Relaxed structures: I4/mmm Mn2Au(001) on Pnma P2O5(100)

6 cells of Mn2Au(001) on 2 of P2O5(100), with [1-10] along [010]; the film is strained by +4.5% and +1.2% in the plane and −3.1% along its normal. The learned potential PET-MAD placed the film on the substrate, for up to three pairs of terminations. DFT then relaxed up to 6 Å on each side of the interface, with the rest of the substrate held and the rest of the film rigid, and the same atoms of each slab alone.

The interface (18 Au, 36 Mn, 80 O and 32 P atoms), relaxed in r2SCAN+rVV10:
166
Lattice="4.8876 0 0 0 14.1895 0 0 0 44.8" pbc="T T F"
O 3.651 6.561 6.647
O 3.651 13.655 6.647
P 3.666 5.934 7.941
P 3.666 13.029 7.941
O 0.006 4.971 8.223
O 2.451 4.96 8.239
O 0.006 12.065 8.223
O 2.451 12.054 8.239
O 3.665 2.228 8.347
O 3.665 9.322 8.347
P 1.223 4.912 9.23
O 3.667 6.874 9.225
P 1.223 12.006 9.23
O 3.667 13.969 9.225
P 3.665 1.339 9.483
P 3.665 8.433 9.483
O 1.217 3.374 9.581
O 1.217 10.468 9.581
O 1.219 5.878 10.304
O 1.219 12.973 10.304
O 0.008 1.429 10.473
O 2.433 1.428 10.472
O 0.008 8.523 10.473
O 2.433 8.523 10.472
P 1.22 2.371 10.791
P 1.22 9.466 10.791
O 3.665 4.155 11.142
O 3.665 11.25 11.142
O 1.221 2.894 12.148
O 1.221 9.989 12.148
P 3.666 4.648 12.51
P 3.666 11.743 12.51
O 3.666 1.127 12.941
O 2.451 5.58 12.858
O 4.88 5.58 12.858
O 3.666 8.222 12.941
O 2.451 12.675 12.858
O 4.88 12.675 12.858
O 3.666 3.616 13.689
O 3.666 10.711 13.689
P 1.222 5.626 13.838
P 1.222 12.721 13.838
P 3.666 2.079 14.022
P 3.666 9.174 14.022
O 1.222 0.068 14.171
O 1.222 7.163 14.171
O 1.222 4.675 14.919
O 1.222 11.77 14.919
O 0.007 2.032 15.002
O 2.437 2.032 15.002
O 0.007 9.127 15.002
O 2.437 9.127 15.002
P 1.222 1.107 15.343
P 1.222 8.202 15.343
O 3.666 6.475 15.671
O 3.666 13.57 15.671
O 1.222 0.62 16.712
O 1.222 7.714 16.712
P 3.666 5.988 17.041
P 3.666 13.082 17.041
O 2.451 5.062 17.381
O 4.88 5.062 17.381
O 2.451 12.157 17.381
O 4.88 12.157 17.381
O 3.666 2.42 17.464
O 3.666 9.515 17.464
O 3.666 7.026 18.212
O 3.666 14.121 18.212
P 1.222 5.016 18.361
P 1.222 12.111 18.361
P 3.666 1.468 18.545
P 3.666 8.563 18.545
O 1.222 3.479 18.694
O 1.222 10.574 18.694
O 1.222 5.967 19.442
O 1.222 13.062 19.442
O 0.007 1.515 19.526
O 2.437 1.515 19.526
O 0.007 8.61 19.526
O 2.437 8.61 19.526
P 1.221 2.446 19.875
P 1.224 9.541 19.875
O 3.628 4.159 20.23
O 3.697 11.258 20.23
O 1.205 2.938 21.244
O 1.242 10.033 21.244
P 3.609 4.689 21.585
P 3.72 11.787 21.586
O 2.403 5.648 21.879
O 4.824 5.63 21.908
O 0.039 12.745 21.881
O 2.504 12.726 21.909
O 3.631 1.197 22.071
O 3.701 8.296 22.074
O 3.549 3.693 22.804
O 3.782 10.793 22.807
P 1.179 5.737 22.879
P 1.263 12.828 22.882
O 1.257 0.206 23.113
P 3.663 2.159 23.15
O 1.184 7.304 23.115
P 3.668 9.259 23.152
O 0.096 2.211 24.01
O 1.189 4.865 24.029
O 2.346 9.309 24.011
O 1.252 11.956 24.032
O 2.534 1.988 24.269
O 4.796 9.086 24.271
P 1.196 1.144 24.39
P 1.247 8.241 24.392
O 0.947 0.452 25.64
O 1.495 7.548 25.642
Mn 0.073 0.481 27.669
Mn 2.519 2.909 27.731
Mn 4.844 5.18 27.701
Mn 2.369 7.575 27.669
Mn 4.812 10.004 27.731
Mn 2.486 12.275 27.701
Mn 2.541 0.495 29.002
Mn 0.053 2.85 28.992
Mn 2.42 5.226 29.003
Mn 4.789 7.59 29.002
Mn 2.389 9.944 28.992
Mn 0.023 12.32 29.003
Au 0.066 0.492 30.423
Au 2.475 2.861 30.442
Au 4.876 5.215 30.433
Au 2.377 7.587 30.423
Au 4.855 9.955 30.442
Au 2.454 12.309 30.433
Mn 2.483 0.489 31.795
Mn 0.019 2.849 31.797
Mn 2.437 5.229 31.797
Mn 4.847 7.584 31.795
Mn 2.423 9.944 31.797
Mn 0.006 12.323 31.797
Mn 4.887 0.49 33.181
Mn 2.443 2.855 33.181
Mn 4.887 5.22 33.181
Mn 2.443 7.585 33.181
Mn 4.887 9.95 33.181
Mn 2.443 12.314 33.181
Au 2.443 0.49 34.563
Au 4.887 2.855 34.563
Au 2.443 5.22 34.563
Au 4.887 7.585 34.563
Au 2.443 9.95 34.563
Au 4.887 12.314 34.563
Mn 4.887 0.49 35.944
Mn 2.443 2.855 35.944
Mn 4.887 5.22 35.944
Mn 2.443 7.585 35.944
Mn 4.887 9.95 35.944
Mn 2.443 12.314 35.944
Mn 2.443 0.49 37.276
Mn 4.887 2.855 37.276
Mn 2.443 5.22 37.276
Mn 4.887 7.585 37.276
Mn 2.443 9.95 37.276
Mn 4.887 12.314 37.276
Au 4.887 0.49 38.657
Au 2.443 2.855 38.657
Au 4.887 5.22 38.657
Au 2.443 7.585 38.657
Au 4.887 9.95 38.657
Au 2.443 12.314 38.657

The strained slab of I4/mmm Mn2Au(001) alone (18 Au and 36 Mn atoms), relaxed in r2SCAN+rVV10:
54
Lattice="4.8876 0 0 0 14.1895 0 0 0 24" pbc="T T F"
Mn 0.001 0.443 6.51
Mn 2.445 2.808 6.51
Mn 0.001 5.173 6.51
Mn 2.445 7.538 6.51
Mn 0.001 9.903 6.51
Mn 2.445 12.268 6.51
Mn 2.445 0.443 7.815
Mn 0.001 2.808 7.815
Mn 2.445 5.173 7.815
Mn 0.001 7.538 7.815
Mn 2.445 9.903 7.815
Mn 0.001 12.268 7.815
Au 0.001 0.443 9.241
Au 2.445 2.808 9.241
Au 0.001 5.173 9.241
Au 2.445 7.538 9.241
Au 0.001 9.903 9.241
Au 2.445 12.268 9.241
Mn 2.445 0.443 10.604
Mn 0.001 2.808 10.604
Mn 2.445 5.173 10.604
Mn 0.001 7.538 10.604
Mn 2.445 9.903 10.604
Mn 0.001 12.268 10.604
Mn 0.001 0.443 11.975
Mn 2.445 2.808 11.975
Mn 0.001 5.173 11.975
Mn 2.445 7.538 11.975
Mn 0.001 9.903 11.975
Mn 2.445 12.268 11.975
Au 2.445 0.443 13.357
Au 0.001 2.808 13.357
Au 2.445 5.173 13.357
Au 0.001 7.538 13.357
Au 2.445 9.903 13.357
Au 0.001 12.268 13.357
Mn 0.001 0.443 14.738
Mn 2.445 2.808 14.738
Mn 0.001 5.173 14.738
Mn 2.445 7.538 14.738
Mn 0.001 9.903 14.738
Mn 2.445 12.268 14.738
Mn 2.445 0.443 16.069
Mn 0.001 2.808 16.069
Mn 2.445 5.173 16.069
Mn 0.001 7.538 16.069
Mn 2.445 9.903 16.069
Mn 0.001 12.268 16.069
Au 0.001 0.443 17.451
Au 2.445 2.808 17.451
Au 0.001 5.173 17.451
Au 2.445 7.538 17.451
Au 0.001 9.903 17.451
Au 2.445 12.268 17.451

The strained slab of I4/mmm Mn2Au(001) alone (18 Au and 36 Mn atoms), relaxed in r2SCAN+rVV10:
54
Lattice="4.8876 0 0 0 14.1895 0 0 0 24" pbc="T T F"
Au 2.773 0.959 6.595
Au 0.329 3.324 6.595
Au 2.773 5.688 6.595
Au 0.329 8.053 6.595
Au 2.773 10.418 6.595
Au 0.329 12.783 6.595
Mn 0.329 0.959 7.845
Mn 2.772 3.324 7.845
Mn 0.329 5.688 7.845
Mn 2.772 8.053 7.845
Mn 0.329 10.418 7.845
Mn 2.772 12.783 7.845
Mn 2.772 0.959 9.283
Mn 0.329 3.324 9.283
Mn 2.772 5.688 9.283
Mn 0.329 8.053 9.283
Mn 2.772 10.418 9.283
Mn 0.329 12.783 9.283
Au 0.329 0.959 10.623
Au 2.772 3.324 10.623
Au 0.329 5.688 10.623
Au 2.772 8.053 10.623
Au 0.329 10.418 10.623
Au 2.772 12.783 10.623
Mn 2.772 0.959 12.025
Mn 0.329 3.324 12.025
Mn 2.772 5.688 12.025
Mn 0.329 8.053 12.025
Mn 2.772 10.418 12.025
Mn 0.329 12.783 12.025
Mn 0.329 0.959 13.357
Mn 2.772 3.324 13.357
Mn 0.329 5.688 13.357
Mn 2.772 8.053 13.357
Mn 0.329 10.418 13.357
Mn 2.772 12.783 13.357
Au 2.772 0.959 14.738
Au 0.329 3.324 14.738
Au 2.772 5.688 14.738
Au 0.329 8.053 14.738
Au 2.772 10.418 14.738
Au 0.329 12.783 14.738
Mn 0.329 0.959 16.119
Mn 2.772 3.324 16.119
Mn 0.329 5.688 16.119
Mn 2.772 8.053 16.119
Mn 0.329 10.418 16.119
Mn 2.772 12.783 16.119
Mn 2.772 0.959 17.451
Mn 0.329 3.324 17.451
Mn 2.772 5.688 17.451
Mn 0.329 8.053 17.451
Mn 2.772 10.418 17.451
Mn 0.329 12.783 17.451
